Relaxed structures: C2/c CaGa4O7(20-1) on P63/mmc BN(0001)

1 cell of CaGa4O7(20-1) on 13 of BN(0001), with [112] along [7-5-20]; the film is strained by +4.8% and −1.1% in the plane and −1.9% along its normal. The learned potential PET-MAD placed the film on the substrate, for up to three pairs of terminations. DFT then relaxed up to 6 Å on each side of the interface, with the rest of the substrate held and the rest of the film rigid, and the same atoms of each slab alone.

The interface (78 B, 8 Ca, 32 Ga, 78 N and 56 O atoms), relaxed in r2SCAN+rVV10:
252
Lattice="-2.5023 8.6682 0 -6.2557 -6.5011 0 0 0 51.2" pbc="T T F"
B -6.239 -5.056 6.673
N -6.239 -3.612 6.673
N -3.737 -3.611 6.673
B -4.988 -2.889 6.673
N -7.49 -1.444 6.673
N -4.988 -1.444 6.673
N -2.486 -1.444 6.673
B -6.239 -0.722 6.673
B -3.737 -0.722 6.673
B -1.234 -0.722 6.673
N -6.239 0.723 6.673
N -3.737 0.723 6.673
N -1.235 0.723 6.673
B -7.49 1.445 6.673
B -4.988 1.445 6.673
B -2.486 1.445 6.673
N -7.49 2.89 6.673
N -4.988 2.89 6.673
N -2.486 2.89 6.673
B -6.239 3.612 6.673
B -3.737 3.612 6.673
B -1.235 3.612 6.673
N -3.737 5.057 6.673
B -4.988 5.779 6.673
B -2.486 5.779 6.673
N -2.486 7.224 6.673
N -6.266 -5.066 9.996
B -6.265 -3.621 9.996
B -3.763 -3.621 9.996
N -5.014 -2.898 9.996
B -7.516 -1.454 9.996
B -5.014 -1.454 9.996
B -2.512 -1.454 9.996
N -6.266 -0.732 9.996
N -3.763 -0.732 9.996
N -1.261 -0.732 9.996
B -6.265 0.713 9.996
B -3.763 0.713 9.996
B -1.261 0.713 9.996
N -7.517 1.436 9.996
N -5.014 1.436 9.996
N -2.512 1.436 9.996
B -7.516 2.88 9.996
B -5.014 2.88 9.996
B -2.512 2.88 9.996
N -6.266 3.603 9.996
N -3.763 3.603 9.996
N -1.261 3.603 9.996
B -3.763 5.047 9.996
N -5.014 5.77 9.996
N -2.512 5.77 9.996
B -2.512 7.214 9.996
B -6.256 -5.056 13.364
N -6.256 -3.612 13.364
N -3.753 -3.612 13.364
B -5.005 -2.889 13.364
N -7.507 -1.445 13.364
N -5.005 -1.445 13.364
N -2.502 -1.445 13.364
B -6.256 -0.722 13.364
B -3.753 -0.722 13.364
B -1.251 -0.722 13.364
N -6.256 0.722 13.364
N -3.753 0.722 13.364
N -1.251 0.722 13.364
B -7.507 1.445 13.364
B -5.005 1.445 13.364
B -2.502 1.445 13.364
N -7.507 2.889 13.364
N -5.005 2.889 13.364
N -2.502 2.889 13.364
B -6.256 3.612 13.364
B -3.753 3.612 13.364
B -1.251 3.612 13.364
N -3.753 5.056 13.364
B -5.005 5.779 13.364
B -2.502 5.779 13.364
N -2.502 7.223 13.364
N -6.256 -5.056 16.6
B -6.256 -3.612 16.6
B -3.753 -3.612 16.6
N -5.005 -2.889 16.6
B -7.507 -1.445 16.6
B -5.005 -1.445 16.6
B -2.502 -1.445 16.6
N -6.256 -0.722 16.6
N -3.753 -0.722 16.6
N -1.251 -0.722 16.6
B -6.256 0.722 16.6
B -3.753 0.722 16.6
B -1.251 0.722 16.6
N -7.507 1.445 16.6
N -5.005 1.445 16.6
N -2.502 1.445 16.6
B -7.507 2.889 16.6
B -5.005 2.889 16.6
B -2.502 2.889 16.6
N -6.256 3.612 16.6
N -3.753 3.612 16.6
N -1.251 3.612 16.6
B -3.753 5.056 16.6
N -5.005 5.779 16.6
N -2.502 5.779 16.6
B -2.502 7.223 16.6
B -6.25 -5.033 19.93
N -6.25 -3.589 19.929
N -3.748 -3.588 19.933
B -5 -2.866 19.933
N -7.502 -1.421 19.935
N -4.999 -1.421 19.934
N -2.497 -1.421 19.941
B -6.251 -0.699 19.935
B -3.748 -0.699 19.932
B -1.245 -0.698 19.935
N -6.25 0.746 19.934
N -3.748 0.746 19.929
N -1.245 0.745 19.927
B -7.501 1.468 19.935
B -4.999 1.468 19.931
B -2.497 1.468 19.931
N -7.501 2.913 19.93
N -4.999 2.913 19.931
N -2.497 2.913 19.926
B -6.25 3.635 19.934
B -3.748 3.635 19.932
B -1.246 3.635 19.931
N -3.748 5.08 19.938
B -4.999 5.802 19.937
B -2.497 5.802 19.938
N -2.497 7.247 19.938
N -2.495 1.504 23.119
N -6.25 -4.997 23.249
B -6.251 -3.554 23.238
B -3.756 -3.556 23.24
N -5.001 -2.827 23.213
B -2.489 -1.387 23.245
B -3.738 0.789 23.225
B -1.247 0.788 23.222
B -2.495 2.944 23.224
N -6.252 3.674 23.206
B -7.502 -1.39 23.287
B -5.007 -1.388 23.254
N -6.252 -0.664 23.267
N -3.744 -0.666 23.291
N -1.245 -0.663 23.276
B -6.25 0.781 23.281
N -7.499 1.503 23.285
N -4.994 1.504 23.268
B -7.5 2.95 23.261
B -5.004 2.953 23.255
N -3.748 3.669 23.279
N -1.246 3.669 23.251
B -3.744 5.111 23.313
N -5.001 5.838 23.309
N -2.497 5.837 23.322
B -2.491 7.282 23.303
O -2.8 1.272 25.925
O -5.959 2.688 26.064
Ca -3.232 -1.356 26.209
O -5.145 -0.048 26.326
Ga -4.516 1.699 26.31
O -4.699 -3.15 26.367
O -7.445 -1.761 26.831
O -4.502 5.306 26.905
Ga -6.759 0.025 27.006
Ga -6.011 4.235 26.997
O -2.193 7.145 27.102
Ga -6.226 -3.057 27.339
Ga -2.849 5.427 27.562
Ga -2.337 1.301 27.703
O -0.687 1.907 28.014
O -2.446 -0.487 28.162
O -3.96 2.121 28.232
O -6.654 3.76 28.667
Ca -8.363 2.193 28.758
O -5.592 -2.309 28.977
O -6.395 0.527 29.073
O -2.329 5.132 29.314
Ga -4.944 1.569 29.697
Ga -4.486 -3.551 29.844
Ga -6.816 -1.177 29.805
Ga -2.661 -0.952 29.912
O -2.987 -2.681 30.38
O -0.927 -0.655 30.472
O -3.8 0.371 30.671
O -5.247 2.877 30.985
Ca -3.655 4.561 30.984
O -5.407 -4.441 31.25
O -6.563 -1.661 31.535
O -2.249 2.741 31.724
Ga -6.753 -3.408 32.113
Ga -6.703 3.038 32.1
Ga -3.106 1.222 32.209
Ga -3.056 7.667 32.196
O -7.559 1.516 32.582
O -3.246 5.92 32.775
O -1.9 0.032 33.059
Ca -6.153 -0.301 33.326
O -4.562 1.385 33.324
O -6.011 3.96 33.581
O -6.318 -3.601 33.886
O -4.269 -1.621 34.054
Ga -4.568 -3.386 34.446
Ga -2.782 -0.716 34.538
Ga -4.785 2.819 34.453
Ga -3 5.488 34.543
O -3.297 3.723 34.936
O -7.507 -0.797 35.103
O -4.061 6.809 35.41
O -3.006 0.72 35.665
Ca -1.413 2.404 35.664
O -5.668 2.071 35.93
O -4.322 -3.817 36.215
O -6.264 -5.916 36.404
Ga -4.462 0.881 36.78
Ga -7.014 3.104 36.793
Ga -7.071 -0.991 36.876
Ga -3.367 7.733 36.889
O -5.318 -0.64 37.262
O -7.261 -2.737 37.455
O -2.161 6.544 37.739
Ca -3.912 -2.457 38.006
O -2.321 -0.772 38.004
O -3.77 1.803 38.262
O -6.611 2.881 38.565
O -4.538 4.901 38.708
Ga -4.858 3.135 39.049
Ga -2.541 0.68 39.133
Ga -6.973 -3.172 39.208
Ga -3.04 5.775 39.21
O -1.047 1.574 39.642
O -5.259 -2.866 39.783
O -1.761 4.673 40.025
Ca -7.896 2.42 40.523
O -3.145 7.062 40.527
O -3.395 -0.076 40.625
O -4.566 2.675 40.768
O -6.515 0.569 41.285
Ga -4.736 0.97 41.447
Ga -4.804 -3.17 41.545
Ga -2.139 -1.218 41.555
Ga -7.472 -0.93 41.562
O -3.095 -2.655 42.014
O -7.114 3.79 42.055
O -6.182 -2.182 42.423
Ca -4.859 3.931 42.568
O -2.471 4.938 42.828
O -1.47 -0.197 42.894
O -4.156 1.478 43.144
Ga -2.457 1.092 43.54
Ga -1.283 3.751 43.483
O -1.63 2.378 44.497

The strained slab of C2/c CaGa4O7(20-1) alone (8 Ca, 32 Ga and 56 O atoms), relaxed in r2SCAN+rVV10:
96
Lattice="-2.5023 8.6682 0 -6.2557 -6.5011 0 0 0 32" pbc="T T F"
O -2.81 1.21 6.695
O -5.873 2.785 6.738
Ca -3.258 -1.328 7.075
O -5.175 -0.018 7.087
Ga -4.512 1.716 7.056
O -4.699 -3.123 7.176
O -7.45 -1.751 7.673
Ga -6.759 0.024 7.833
Ga -6 4.254 7.771
O -4.514 5.365 7.761
O -2.185 7.163 7.938
Ga -6.226 -3.054 8.143
Ga -2.852 5.452 8.397
Ga -2.345 1.309 8.473
O -0.699 1.913 8.806
O -2.45 -0.466 8.986
O -3.967 2.128 9.006
O -6.649 3.752 9.442
Ca -8.376 2.211 9.575
O -5.582 -2.318 9.786
O -6.374 0.522 9.877
O -2.319 5.147 10.142
Ga -4.928 1.577 10.489
Ga -4.47 -3.565 10.637
Ga -6.801 -1.18 10.613
Ga -2.66 -0.951 10.727
O -2.98 -2.686 11.183
O -0.926 -0.654 11.285
O -3.795 0.377 11.479
O -5.236 2.875 11.793
Ca -3.643 4.559 11.791
O -5.395 -4.443 12.058
O -6.552 -1.663 12.342
O -2.238 2.74 12.532
Ga -6.742 -3.41 12.921
Ga -6.691 3.036 12.908
Ga -3.094 1.22 13.017
Ga -3.045 7.665 13.004
O -7.548 1.514 13.389
O -3.235 5.918 13.582
O -1.889 0.03 13.866
Ca -6.142 -0.303 14.133
O -4.55 1.383 14.131
O -6 3.958 14.389
O -6.306 -3.603 14.694
O -4.258 -1.622 14.862
Ga -4.556 -3.388 15.254
Ga -2.771 -0.718 15.345
Ga -4.774 2.817 15.26
Ga -2.989 5.486 15.351
O -3.286 3.721 15.744
O -7.495 -0.799 15.911
O -4.049 6.808 16.217
O -2.994 0.718 16.473
Ca -1.402 2.402 16.471
O -5.656 2.069 16.738
O -4.311 -3.819 17.022
O -6.253 -5.918 17.212
Ga -4.45 0.879 17.588
Ga -7.003 3.102 17.601
Ga -7.059 -0.993 17.684
Ga -3.355 7.731 17.697
O -5.306 -0.642 18.069
O -7.249 -2.739 18.263
O -2.15 6.542 18.546
Ca -3.901 -2.459 18.813
O -2.309 -0.774 18.811
O -3.759 1.801 19.069
O -6.599 2.879 19.372
O -4.526 4.899 19.515
Ga -2.529 0.678 19.941
Ga -4.847 3.133 19.857
Ga -6.961 -3.174 20.015
Ga -3.028 5.773 20.017
O -1.035 1.572 20.449
O -5.247 -2.868 20.59
O -1.749 4.671 20.832
Ca -7.884 2.418 21.331
O -3.133 7.061 21.334
O -3.383 -0.078 21.433
O -4.555 2.673 21.576
O -6.503 0.567 22.093
Ga -4.725 0.968 22.255
Ga -4.793 -3.172 22.353
Ga -2.127 -1.219 22.362
Ga -7.46 -0.932 22.37
O -3.083 -2.657 22.822
O -7.102 3.788 22.863
O -6.17 -2.184 23.231
Ca -4.848 3.929 23.376
O -2.459 4.936 23.636
O -1.458 -0.199 23.702
O -4.144 1.476 23.951
Ga -2.446 1.09 24.348
Ga -1.272 3.749 24.29
O -1.618 2.377 25.305
